Relaxed point defects in NbSnIr (F-43m)

Each is one defect in a periodic cell, named by the atoms that it adds and removes. Nearby atoms may have rearranged, and its site needn't be the most stable one. Unless it was free, the lattice is the bulk crystal's, which may come from another functional.

One interstitial Nb atom (Ir16Nb17Sn16, charge +1, atomic moments summing to 1.8 μB), relaxed in r2SCAN:
49
Lattice="-6.2023 6.2023 -6.2023 6.2023 6.2023 -6.2023 -6.2023 -6.2023 -6.2023" pbc="T T T"
Sn -6.14 6.142 -15.445
Ir -4.655 4.651 -13.952
Nb -3.146 3.151 -12.457
Sn -9.283 0.001 -12.402
Nb -9.288 3.091 -12.402
Sn -6.208 3.092 -12.399
Sn -3.099 6.218 -12.404
Nb -0.006 6.216 -12.4
Nb -3.103 9.3 -12.41
Sn -0.003 9.294 -12.399
Ir -1.549 -1.549 -10.853
Ir -10.86 1.534 -10.87
Ir -4.642 1.55 -10.853
Nb -1.541 1.553 -10.851
Ir -7.753 4.646 -10.854
Ir -1.562 4.644 -10.866
Nb -3.147 -0.054 -9.253
Nb -9.288 0.001 -9.312
Sn -6.21 0.004 -9.311
Sn -9.31 3.089 -9.314
Nb -6.215 3.097 -9.306
Nb 0.037 3.151 -9.255
Nb -3.095 6.217 -9.311
Sn -0.001 6.197 -9.308
Sn -3.096 9.295 -9.307
Nb -0.001 9.288 -9.305
Sn -3.161 3.162 -9.242
Ir -4.653 -1.548 -7.755
Ir -7.753 1.55 -7.756
Ir -1.563 1.538 -7.761
Ir -4.647 4.653 -7.75
Ir -1.545 7.749 -7.76
Ir -7.749 -4.653 -7.75
Ir 1.575 4.661 -7.744
Sn -6.14 -3.04 -6.262
Nb -6.153 6.149 -6.255
Sn 3.051 6.147 -6.256
Sn -3.1 -0.001 -6.186
Nb -0.007 0.004 -6.188
Nb -3.095 3.092 -6.187
Sn -0.001 3.095 -6.208
Nb 0.001 6.196 -6.207
Ir -4.651 1.548 -4.65
Ir 1.552 1.551 -4.654
Ir -1.545 4.643 -4.654
Nb -3.102 -0.007 -3.106
Sn -0.002 0.003 -3.111
Sn -3.096 3.097 -3.108
Nb 0 3.098 -3.118

One interstitial Nb atom (Ir16Nb17Sn16, charge +3, atomic moments summing to 1.8 μB), relaxed in r2SCAN:
49
Lattice="-6.2023 6.2023 -6.2023 6.2023 6.2023 -6.2023 -6.2023 -6.2023 -6.2023" pbc="T T T"
Sn -6.134 6.134 -15.437
Ir -1.537 1.54 -13.932
Ir -4.644 4.641 -13.946
Nb -3.164 3.154 -12.46
Sn -9.272 0.001 -12.403
Nb -9.289 3.094 -12.406
Sn -6.214 3.093 -12.402
Sn -3.099 6.213 -12.401
Nb -0.009 6.218 -12.397
Nb -3.095 9.292 -12.403
Sn -0.005 9.283 -12.399
Ir -1.539 -1.526 -10.862
Ir -4.636 1.55 -10.852
Ir 1.533 1.535 -10.869
Ir -7.755 4.643 -10.856
Ir -1.553 4.631 -10.854
Nb -1.555 1.562 -10.845
Nb -9.291 -0.003 -9.309
Sn -6.216 0.001 -9.31
Sn -9.303 3.089 -9.313
Nb -6.232 3.088 -9.315
Nb 0.062 3.153 -9.25
Nb -3.084 6.232 -9.32
Sn 0.001 6.207 -9.309
Sn -3.092 9.303 -9.314
Nb -0.003 9.288 -9.309
Nb -3.165 -0.055 -9.248
Sn -3.174 3.172 -9.232
Ir -4.642 -1.541 -7.763
Ir -7.756 1.547 -7.758
Ir -1.555 1.548 -7.773
Ir 1.549 4.643 -7.76
Ir -1.546 7.751 -7.761
Ir -4.669 4.667 -7.738
Sn -6.133 -3.032 -6.271
Nb -6.128 6.144 -6.262
Sn 3.039 6.135 -6.269
Sn -3.098 0.002 -6.189
Nb -0.008 0.004 -6.189
Nb -3.085 3.084 -6.173
Sn 0 3.094 -6.198
Nb -0.005 6.202 -6.201
Ir -4.65 1.549 -4.65
Ir 1.552 1.551 -4.654
Ir -1.547 4.641 -4.652
Nb -3.094 0 -3.112
Sn -0.004 0.004 -3.123
Sn -3.093 3.09 -3.1
Nb -0.003 3.094 -3.118

Nb in place of one Ir atom (Ir15Nb17Sn16, charge +1, atomic moments summing to 0.8 μB), loosely relaxed in r2SCAN:
48
Lattice="-6.2023 6.2023 -6.2023 6.2023 6.2023 -6.2023 -6.2023 -6.2023 -6.2023" pbc="T T T"
Sn -3.127 3.121 -15.517
Nb -3.146 6.23 -15.53
Ir -4.676 4.655 -13.961
Ir -1.553 7.754 -13.942
Nb -9.133 3.161 -12.478
Nb -0.063 12.274 -12.456
Sn -9.357 0.041 -12.361
Sn -3.105 -0.007 -12.372
Sn -6.176 3.084 -12.393
Nb -3.177 3.076 -12.404
Nb -6.207 6.18 -12.398
Sn -3.102 6.186 -12.415
Nb 0.007 6.244 -12.393
Nb -3.095 9.292 -12.394
Sn 0 9.28 -12.389
Nb 1.312 1.806 -11.063
Ir -4.644 7.728 -10.857
Ir -4.663 1.53 -10.838
Ir -1.551 4.636 -10.834
Ir -7.716 4.65 -10.835
Ir 1.544 7.749 -10.848
Ir -1.566 10.815 -10.835
Sn -6.233 -0.01 -9.297
Nb -3.11 -0.031 -9.272
Sn 0.017 0.037 -9.342
Nb -6.198 3.09 -9.287
Sn -3.109 3.063 -9.302
Sn 3.069 3.068 -9.324
Sn -6.178 6.201 -9.299
Nb -3.077 6.167 -9.295
Sn 0.029 6.193 -9.304
Nb 3.112 6.176 -9.282
Sn -3.113 9.262 -9.304
Nb -0.01 9.295 -9.295
Nb -0.079 3.158 -9.106
Ir -4.635 -1.549 -7.764
Ir -4.65 4.615 -7.756
Ir -1.521 7.727 -7.762
Ir 4.589 7.719 -7.804
Ir -1.571 1.529 -7.702
Ir 1.548 4.65 -7.698
Sn -6.451 -2.921 -6.462
Sn -3.113 -0.009 -6.163
Nb -3.106 3.093 -6.197
Sn 0.002 3.079 -6.158
Nb -0.001 6.184 -6.194
Ir -1.563 4.647 -4.663
Nb -0.008 3.084 -3.17

Nb in place of one Ir atom (Ir15Nb17Sn16, charge -1, atomic moments summing to 2.5 μB), relaxed in r2SCAN:
48
Lattice="-6.2023 6.2023 -6.2023 6.2023 6.2023 -6.2023 -6.2023 -6.2023 -6.2023" pbc="T T T"
Nb -3.079 6.171 -15.47
Ir -4.673 4.619 -13.921
Ir -1.55 7.77 -13.942
Sn -3.107 0.015 -12.391
Sn -6.229 3.085 -12.388
Nb -3.121 3.112 -12.413
Sn -0.041 3.165 -12.439
Sn -3.131 6.22 -12.417
Nb -0.024 6.224 -12.419
Sn 0.001 9.302 -12.393
Nb 1.455 1.491 -10.915
Ir -4.663 1.552 -10.854
Ir -1.592 4.689 -10.865
Ir 1.538 7.753 -10.853
Sn -6.229 0.018 -9.321
Nb -3.121 -0.007 -9.294
Nb -6.211 3.108 -9.298
Sn -3.097 3.089 -9.317
Nb -0.037 3.145 -9.261
Sn 3.063 3.07 -9.336
Nb -3.102 6.193 -9.311
Sn 0.005 6.194 -9.319
Nb 3.099 6.199 -9.293
Nb -0.019 9.292 -9.292
Sn 3.076 9.314 -9.315
Sn -0.041 -0.033 -9.24
Ir -4.673 -1.515 -7.787
Ir -4.656 4.624 -7.782
Ir -1.534 7.742 -7.782
Ir 4.615 7.759 -7.784
Ir -1.592 1.541 -7.716
Ir 1.554 4.67 -7.736
Nb -6.256 6.146 -6.26
Nb -3.079 -3.064 -6.235
Sn -3.131 -0.011 -6.186
Nb -0.024 -0.013 -6.182
Nb -3.102 3.095 -6.213
Sn 0.005 3.087 -6.212
Nb 3.099 3.113 -6.207
Sn -3.066 6.188 -6.218
Nb 0.01 6.193 -6.213
Ir 1.538 1.553 -4.653
Ir -1.534 4.624 -4.664
Ir -1.55 -1.536 -4.636
Ir 4.615 4.622 -4.647
Sn 0.001 0.013 -3.104
Nb -0.019 3.114 -3.113
Sn 3.076 3.091 -3.092

Nb in place of one Sn atom (Ir16Nb17Sn15, charge -1), relaxed in r2SCAN:
48
Lattice="-6.2023 6.2023 -6.2023 6.2023 6.2023 -6.2023 -6.2023 -6.2023 -6.2023" pbc="T T T"
Ir -4.656 4.656 -13.954
Sn -9.324 0.025 -12.385
Nb -6.223 0.005 -12.404
Sn -6.202 3.104 -12.405
Nb -3.103 3.102 -12.414
Nb -6.183 6.208 -12.414
Sn -3.083 6.226 -12.432
Ir -4.634 1.534 -10.875
Ir -1.571 4.668 -10.875
Ir -4.655 7.747 -10.864
Ir 1.556 1.615 -10.795
Ir -7.763 4.586 -10.792
Nb -9.304 0.006 -9.308
Sn -6.202 0.003 -9.306
Nb -3.103 -0.005 -9.308
Sn -0.004 0.002 -9.309
Nb -6.147 3.101 -9.307
Sn -3.102 3.101 -9.307
Nb -0.057 3.101 -9.308
Sn -6.201 6.201 -9.309
Nb -3.102 6.206 -9.308
Sn -0.002 6.2 -9.306
Nb -0.001 9.303 -9.307
Ir -4.655 -1.545 -7.754
Ir -7.761 1.615 -7.821
Ir 1.559 4.586 -7.823
Ir -1.549 7.747 -7.753
Ir -1.571 1.533 -7.74
Ir -4.633 4.668 -7.741
Sn -6.206 -3.102 -6.205
Nb -3.102 -3.101 -6.201
Nb -6.182 -0.005 -6.201
Sn -3.083 -0.023 -6.183
Sn -6.201 3.101 -6.207
Nb -3.101 3.102 -6.203
Sn -0.002 3.103 -6.209
Nb 3.1 3.101 -6.211
Sn 3.081 6.18 -6.229
Nb 6.18 6.197 -6.213
Ir -4.655 1.546 -4.662
Ir -1.549 4.656 -4.662
Ir 4.653 4.657 -4.661
Nb -3.102 -3.101 -3.105
Nb -3.103 -0.004 -3.106
Sn -3.102 3.102 -3.105
Nb -0.001 3.101 -3.106
Sn 3.1 3.101 -3.105
Ir -1.549 1.545 -1.55

Nb in place of one Sn atom (Ir16Nb17Sn15, charge -3), relaxed in r2SCAN:
48
Lattice="-6.2023 6.2023 -6.2023 6.2023 6.2023 -6.2023 -6.2023 -6.2023 -6.2023" pbc="T T T"
Ir -4.66 4.651 -13.957
Nb -3.101 9.298 -12.467
Sn -9.312 0.008 -12.401
Nb -6.217 0.006 -12.403
Sn -6.198 3.102 -12.407
Nb -3.104 3.099 -12.406
Sn -0.005 3.101 -12.407
Nb -6.19 6.211 -12.418
Sn -3.1 6.201 -12.407
Ir -4.643 1.544 -10.866
Ir 1.53 1.546 -10.865
Ir -1.565 4.652 -10.859
Sn -6.198 0.001 -9.307
Nb -3.104 0.002 -9.31
Sn -0.005 0.002 -9.309
Nb -9.302 0.059 -9.302
Nb -9.288 3.102 -9.305
Nb -6.254 3.099 -9.308
Sn -3.109 3.101 -9.307
Nb 0.035 3.103 -9.306
Sn -6.197 6.203 -9.307
Nb -3.102 6.198 -9.306
Sn -0.005 6.202 -9.308
Nb -0.001 9.303 -9.307
Ir -4.659 -1.548 -7.759
Ir -1.565 1.549 -7.756
Ir -4.642 4.658 -7.751
Ir -1.545 7.748 -7.757
Ir -7.726 1.524 -7.73
Ir 1.527 4.66 -7.75
Nb -6.189 -0.009 -6.197
Sn -3.1 0.001 -6.207
Sn -6.197 3.102 -6.205
Nb -3.102 3.103 -6.211
Sn -0.005 3.101 -6.207
Sn 3.094 6.196 -6.214
Nb 6.185 6.195 -6.214
Nb -3.1 -3.095 -6.148
Ir -1.526 -1.525 -4.681
Ir -4.659 1.55 -4.66
Ir 1.543 1.546 -4.657
Ir -1.545 4.653 -4.661
Ir 4.658 4.657 -4.658
Nb -3.102 -0.058 -3.111
Sn -3.101 3.101 -3.105
Nb -0.001 3.101 -3.106
Sn 3.101 3.101 -3.106
Ir -1.544 1.549 -1.55

Nb in place of one Sn atom (Ir16Nb17Sn15, charge -2, atomic moments summing to 0.9 μB), relaxed in r2SCAN:
48
Lattice="-6.2023 6.2023 -6.2023 6.2023 6.2023 -6.2023 -6.2023 -6.2023 -6.2023" pbc="T T T"
Ir -4.658 4.653 -13.957
Sn -9.318 0.016 -12.393
Nb -6.22 0.005 -12.404
Sn -6.2 3.102 -12.408
Nb -3.103 3.101 -12.412
Sn -0.004 3.1 -12.407
Nb -6.186 6.209 -12.416
Sn -3.092 6.214 -12.42
Nb -3.102 9.301 -12.444
Ir -4.638 1.54 -10.869
Ir -1.568 4.66 -10.867
Ir 1.54 1.576 -10.833
Ir -7.74 4.636 -10.843
Nb -9.303 0.036 -9.305
Sn -6.2 0.001 -9.307
Nb -3.103 -0.002 -9.309
Sn -0.004 0.002 -9.309
Nb -9.297 3.103 -9.306
Nb -6.196 3.101 -9.308
Sn -3.104 3.102 -9.307
Nb -0.013 3.102 -9.306
Sn -6.199 6.203 -9.308
Nb -3.102 6.203 -9.307
Sn -0.004 6.202 -9.307
Nb -0.001 9.303 -9.308
Ir -4.657 -1.547 -7.756
Ir -7.74 1.565 -7.772
Ir 1.537 4.628 -7.78
Ir -1.547 7.748 -7.755
Ir -1.568 1.541 -7.748
Ir -4.637 4.662 -7.747
Nb -3.1 -3.099 -6.171
Nb -6.187 -0.007 -6.2
Sn -3.092 -0.011 -6.195
Sn -6.199 3.101 -6.206
Nb -3.102 3.102 -6.206
Sn -0.004 3.102 -6.207
Sn 3.087 6.188 -6.221
Nb 6.183 6.195 -6.213
Ir -4.657 1.547 -4.661
Ir 1.545 1.546 -4.659
Ir -1.548 4.655 -4.661
Ir 4.655 4.657 -4.66
Nb -3.102 -0.035 -3.108
Sn -3.102 3.101 -3.105
Nb -0.001 3.102 -3.106
Sn 3.1 3.101 -3.106
Ir -1.547 1.547 -1.55

Ir in place of one Nb atom (Ir17Nb15Sn16, charge -4), loosely relaxed in r2SCAN:
48
Lattice="-6.2023 6.2023 -6.2023 6.2023 6.2023 -6.2023 -6.2023 -6.2023 -6.2023" pbc="T T T"
Sn -6.209 6.19 -15.622
Ir -4.671 4.668 -13.967
Nb -9.305 3.096 -12.373
Sn -6.202 3.104 -12.408
Nb -3.103 3.094 -12.444
Nb -6.203 6.199 -12.411
Sn -3.103 6.198 -12.409
Ir 0.028 0.029 -12.343
Ir -4.647 1.523 -10.882
Ir -1.531 4.637 -10.88
Ir -10.736 1.651 -10.763
Ir -4.675 7.724 -10.844
Sn -3.051 3.047 -9.357
Nb -9.307 0.034 -9.311
Sn -6.202 -0.003 -9.301
Nb -3.103 -0.041 -9.314
Nb -6.179 3.095 -9.312
Nb 0.033 3.094 -9.312
Nb -3.102 6.164 -9.308
Sn -0.002 6.2 -9.314
Sn -3.156 9.244 -9.25
Nb -0.034 9.3 -9.309
Sn -9.245 3.157 -9.248
Ir -1.531 1.527 -7.766
Ir -4.576 4.564 -7.847
Ir -4.672 -1.562 -7.737
Ir -7.731 1.555 -7.733
Ir 1.549 4.671 -7.735
Ir -1.551 7.727 -7.733
Sn -6.211 -3.217 -6.218
Nb -6.203 -0.005 -6.208
Sn -3.103 -0.002 -6.209
Nb -3.101 3.099 -6.242
Sn -0.002 3.092 -6.206
Nb 3.094 3.095 -6.177
Sn -6.205 3.214 -6.212
Sn -3.209 6.19 -6.218
Nb -0.001 6.199 -6.207
Sn 3.212 6.197 -6.214
Ir -4.675 1.563 -4.68
Ir -1.553 4.672 -4.677
Ir -1.529 -1.529 -4.647
Ir 4.541 4.545 -4.581
Sn -3.153 3.152 -3.157
Nb -3.107 0.025 -3.109
Nb -0.031 3.097 -3.107
Sn -0.004 -0.005 -2.991
Ir -1.649 1.619 -1.652

Ir in place of one Sn atom (Ir17Nb16Sn15, charge +2, atomic moments summing to 1 μB), loosely relaxed in r2SCAN:
48
Lattice="-6.2023 6.2023 -6.2023 6.2023 6.2023 -6.2023 -6.2023 -6.2023 -6.2023" pbc="T T T"
Nb -3.099 6.184 -15.501
Ir -4.65 4.656 -13.959
Sn -9.322 0.023 -12.386
Nb -0.003 0.015 -12.394
Sn -6.201 3.094 -12.41
Nb -3.104 3.099 -12.409
Nb -6.213 6.189 -12.395
Sn -3.098 6.215 -12.421
Nb -3.097 9.294 -12.386
Ir -4.646 1.534 -10.875
Ir -1.569 4.662 -10.869
Ir -4.65 7.751 -10.862
Ir 1.601 1.646 -10.762
Ir -7.785 4.591 -10.795
Sn -6.201 -0.001 -9.315
Nb -3.104 0 -9.31
Sn 0.001 0.005 -9.301
Ir -9.285 3.098 -9.311
Nb -6.144 3.103 -9.306
Sn -3.114 3.101 -9.308
Nb -0.081 3.1 -9.309
Nb -3.103 6.201 -9.306
Sn 0.004 6.196 -9.313
Nb -0.003 9.303 -9.308
Ir 1.61 4.549 -7.861
Ir -4.65 -1.55 -7.754
Ir -7.785 1.614 -7.818
Ir -1.553 7.745 -7.752
Ir -1.569 1.54 -7.746
Ir -4.644 4.668 -7.742
Ir 4.648 7.748 -7.749
Sn -6.201 -3.094 -6.201
Nb -3.099 -3.092 -6.225
Nb -6.213 0.014 -6.22
Sn -3.098 -0.012 -6.194
Sn -6.201 3.111 -6.203
Nb -3.103 3.104 -6.208
Sn 0.004 3.097 -6.212
Nb -0.003 6.188 -6.221
Sn 3.082 6.179 -6.23
Ir -4.65 1.547 -4.658
Ir -1.554 4.657 -4.664
Ir 4.648 4.659 -4.661
Nb -3.098 0.023 -3.116
Sn 0.002 0.003 -3.096
Sn -3.101 3.102 -3.105
Nb -0.003 3.101 -3.106
Sn 3.101 3.101 -3.104

Sn in place of one Ir atom (Ir15Nb16Sn17, charge +3), loosely relaxed in r2SCAN:
48
Lattice="-6.2023 6.2023 -6.2023 6.2023 6.2023 -6.2023 -6.2023 -6.2023 -6.2023" pbc="T T T"
Nb -3.045 6.123 -15.42
Ir -7.778 1.573 -13.953
Ir -4.638 4.651 -13.949
Ir -1.55 7.736 -13.928
Sn -0.101 3.194 -12.5
Nb -6.199 0.022 -12.385
Sn -3.121 0.009 -12.397
Sn -6.204 3.111 -12.399
Nb -3.132 3.093 -12.393
Sn -3.107 6.205 -12.381
Nb -0.002 6.227 -12.393
Sn -0.007 9.274 -12.4
Sn -10.918 1.455 -10.949
Ir -4.664 1.552 -10.854
Ir -1.568 10.832 -10.858
Ir -7.778 -1.547 -10.833
Ir -1.546 4.659 -10.829
Ir 1.54 7.75 -10.847
Sn -6.205 0.006 -9.295
Nb -3.132 0.013 -9.313
Nb -6.206 3.098 -9.308
Sn -3.111 3.097 -9.31
Nb -3.119 6.21 -9.338
Sn -0.009 6.225 -9.29
Nb 3.088 6.214 -9.3
Nb -0.003 9.278 -9.307
Sn 3.084 9.287 -9.306
Sn -0.101 -0.096 -9.213
Nb -0.034 3.168 -9.238
Sn 3.141 3.174 -9.231
Ir -4.638 -1.543 -7.754
Ir -4.672 4.633 -7.773
Ir -1.545 1.577 -7.748
Ir 1.517 4.686 -7.72
Nb -6.35 6.04 -6.365
Nb -3.046 -3.014 -6.282
Sn -3.025 6.089 -6.316
Sn -3.107 0.026 -6.201
Nb -0.002 0.013 -6.179
Nb -3.119 3.068 -6.196
Sn -0.009 3.116 -6.181
Nb 3.088 3.106 -6.192
Ir -1.551 -1.522 -4.67
Ir 1.54 1.559 -4.656
Sn -0.007 0.006 -3.132
Nb -0.003 3.099 -3.127
Sn 3.084 3.1 -3.118
Ir -1.567 1.549 -1.573

One interstitial Nb atom (Ir36Nb37Sn36, charge +5), relaxed in r2SCAN:
109
Lattice="0 -6.2023 12.4046 12.4046 0 6.2023 -6.2023 12.4046 0" pbc="T T T"
Sn -3.097 6.206 0.026
Ir 1.544 1.562 1.556
Ir -1.538 4.658 1.553
Sn -0.004 0.004 3.081
Nb 3.108 0.01 3.1
Sn 6.198 -0.001 3.102
Nb 0.004 3.099 3.076
Sn 3.108 3.105 3.093
Nb -3.094 6.209 3.106
Sn -0.007 6.214 3.111
Nb 3.101 6.204 3.101
Sn -3.099 9.302 3.119
Nb -0.001 9.308 3.112
Ir 1.578 4.681 4.629
Ir 4.655 7.761 4.647
Ir 1.549 -1.547 4.656
Ir -1.549 1.555 4.691
Ir 4.655 1.566 4.652
Ir -1.548 7.758 4.67
Ir 1.548 10.858 4.65
Nb 0.071 -0.066 6.135
Sn 0.074 3.184 6.126
Sn 3.128 0.01 6.203
Nb 6.214 -0.001 6.197
Sn 9.308 0 6.186
Nb 12.402 -0.001 6.202
Nb 3.132 3.098 6.206
Sn 6.219 3.096 6.201
Nb 9.316 3.093 6.201
Sn -3.099 6.223 6.215
Nb 0.001 6.232 6.211
Sn 3.11 6.21 6.206
Nb 6.202 6.209 6.208
Nb -3.092 9.304 6.215
Sn 0.001 9.319 6.209
Nb 3.099 9.306 6.199
Sn 6.194 9.302 6.209
Ir 7.77 1.551 7.749
Ir 4.661 4.644 7.743
Ir 1.548 7.753 7.747
Ir 4.651 -1.536 7.758
Nb -1.55 1.547 7.753
Ir 1.515 1.552 7.751
Ir -1.55 4.617 7.76
Ir -4.655 7.754 7.767
Ir 7.758 7.763 7.76
Ir 4.644 10.861 7.756
Nb -0.005 -3.131 9.3
Sn 3.106 -3.095 9.299
Nb 6.203 -3.101 9.302
Nb 3.13 0.002 9.298
Sn 6.212 0.008 9.294
Nb 9.311 0 9.272
Sn 3.124 3.096 9.3
Nb 6.208 3.094 9.295
Sn 9.314 3.1 9.283
Nb -3.098 6.227 9.307
Sn -0.006 6.228 9.3
Nb 3.105 6.202 9.295
Sn 6.201 6.202 9.299
Sn 3.104 9.295 9.295
Nb 6.196 9.297 9.302
Sn 0.074 -0.076 9.381
Sn -3.182 3.18 9.379
Nb 0.066 3.167 9.373
Ir 7.73 -1.578 10.828
Ir -1.553 1.553 10.819
Ir 1.573 -1.571 10.877
Ir 4.654 1.539 10.852
Ir -4.678 4.679 10.881
Ir 1.549 4.651 10.855
Ir 7.753 4.654 10.854
Ir 4.648 7.745 10.856
Ir -1.56 7.752 10.85
Sn 9.23 -0.082 12.328
Nb 9.237 3.166 12.339
Sn -0.006 -3.107 12.399
Nb 3.102 -3.102 12.406
Sn 6.192 -3.109 12.403
Nb 9.302 -3.141 12.404
Nb -0.003 0.003 12.433
Sn 3.095 0.005 12.41
Nb 6.177 -0.002 12.408
Nb -3.099 3.098 12.436
Sn -0.012 3.099 12.431
Nb 3.099 3.09 12.412
Sn 6.179 3.092 12.406
Sn -3.104 6.211 12.414
Nb -0.012 6.204 12.411
Sn 3.099 6.19 12.408
Nb 6.195 6.197 12.41
Sn 6.197 9.28 12.409
Ir 7.748 -4.655 13.948
Ir 4.657 -1.543 13.945
Ir 10.855 -1.515 13.955
Ir 1.54 1.548 13.954
Ir 7.79 1.551 13.953
Ir 4.646 4.64 13.957
Ir -1.567 4.651 13.961
Nb 6.2 -3.109 15.495
Sn 9.305 -3.126 15.494
Sn 6.181 0.003 15.502
Sn 3.084 3.097 15.506
Nb 6.17 3.094 15.504
Nb 3.093 6.191 15.506
Sn 6.191 6.192 15.499
Nb 9.236 -0.066 15.573
Ir 10.858 -4.647 17.045
Ir 7.757 -1.548 17.054

One interstitial Ir atom (Ir37Nb36Sn36, charge +3), relaxed in r2SCAN:
109
Lattice="0 -6.2023 12.4046 12.4046 0 6.2023 -6.2023 12.4046 0" pbc="T T T"
Ir 1.543 1.557 1.566
Ir -1.549 4.656 1.552
Sn -0.01 0.008 3.105
Nb 3.107 -0.002 3.1
Sn 6.201 0 3.1
Nb 0.009 3.109 3.094
Sn 3.112 3.105 3.094
Nb -3.102 6.205 3.098
Sn -0.001 6.213 3.096
Sn -3.093 9.297 3.101
Nb 0.002 9.304 3.101
Ir 1.559 -1.56 4.644
Ir 1.581 4.684 4.622
Ir 4.662 7.763 4.644
Ir -1.551 1.553 4.712
Ir 4.648 1.553 4.655
Ir -1.549 7.749 4.66
Ir 1.549 10.858 4.651
Nb 0.057 -0.06 6.147
Sn 0.071 3.174 6.132
Sn 3.1 0.01 6.208
Nb 6.203 -0.003 6.2
Sn 9.301 0.002 6.196
Nb 12.392 0.01 6.218
Nb 3.114 3.109 6.193
Sn 6.201 3.092 6.209
Nb 9.302 3.096 6.208
Sn -3.096 6.205 6.212
Nb 0.01 6.214 6.194
Sn 3.112 6.213 6.2
Nb 6.2 6.201 6.205
Nb -3.096 9.297 6.201
Sn -0.002 9.311 6.201
Nb 3.1 9.304 6.201
Sn 6.191 9.306 6.213
Ir 1.543 7.745 7.745
Ir 7.759 7.757 7.748
Ir 4.641 -1.543 7.75
Ir -1.55 1.552 7.753
Ir 1.491 1.552 7.753
Ir 7.761 1.55 7.76
Ir -1.552 4.597 7.753
Ir 4.646 4.647 7.752
Ir -4.654 7.754 7.757
Ir 4.644 10.863 7.763
Nb 0.008 -3.114 9.313
Sn 3.106 -3.106 9.302
Nb 3.112 -0.009 9.31
Sn 6.197 0 9.293
Nb 9.295 -0.01 9.294
Sn 3.103 3.089 9.296
Nb 6.2 3.102 9.3
Sn 9.314 3.095 9.302
Nb -3.109 6.211 9.312
Sn -0.007 6.2 9.295
Nb 3.106 6.203 9.304
Sn 6.194 6.21 9.296
Nb -0.009 9.289 9.291
Sn 3.098 9.292 9.293
Nb 6.203 9.3 9.301
Sn 0.069 -0.071 9.374
Sn -3.173 3.172 9.375
Nb 0.059 3.159 9.361
Ir 7.723 -1.58 10.825
Ir -1.551 1.553 10.794
Ir 7.744 4.663 10.846
Ir -1.555 7.74 10.848
Ir 1.579 -1.577 10.883
Ir 4.653 1.549 10.852
Ir -4.682 4.685 10.885
Ir 1.56 4.659 10.862
Ir 4.649 7.76 10.861
Sn 9.235 -0.074 12.335
Nb 9.247 3.16 12.348
Sn -0.003 -3.106 12.41
Nb 3.113 -3.114 12.417
Sn 6.194 -3.113 12.401
Nb 9.297 -3.116 12.399
Sn 12.398 -3.104 12.415
Sn -3.092 0.008 12.405
Nb 0.009 -0.007 12.415
Sn 3.106 0.002 12.41
Nb 6.196 -0.01 12.396
Nb -3.11 3.11 12.417
Sn -0.011 3.093 12.404
Nb 3.108 3.1 12.41
Sn 6.2 3.09 12.411
Sn -3.105 6.21 12.417
Nb 0.003 6.201 12.412
Sn 3.106 6.201 12.413
Nb 6.198 6.205 12.404
Ir 1.546 1.555 13.945
Ir 7.756 -4.646 13.955
Ir 4.666 -1.542 13.951
Ir 10.856 -1.495 13.958
Ir 7.813 1.552 13.954
Ir -1.55 4.65 13.951
Ir 4.657 4.645 13.957
Nb 6.202 -3.108 15.508
Sn 9.309 -3.102 15.497
Nb 3.117 0.013 15.495
Sn 6.205 0.009 15.498
Sn 3.093 3.102 15.504
Nb 6.192 3.109 15.514
Nb 3.099 6.201 15.508
Sn 6.19 6.207 15.506
Nb 9.248 -0.06 15.563
Ir 10.851 -4.639 17.053
Ir 7.745 -1.559 17.066
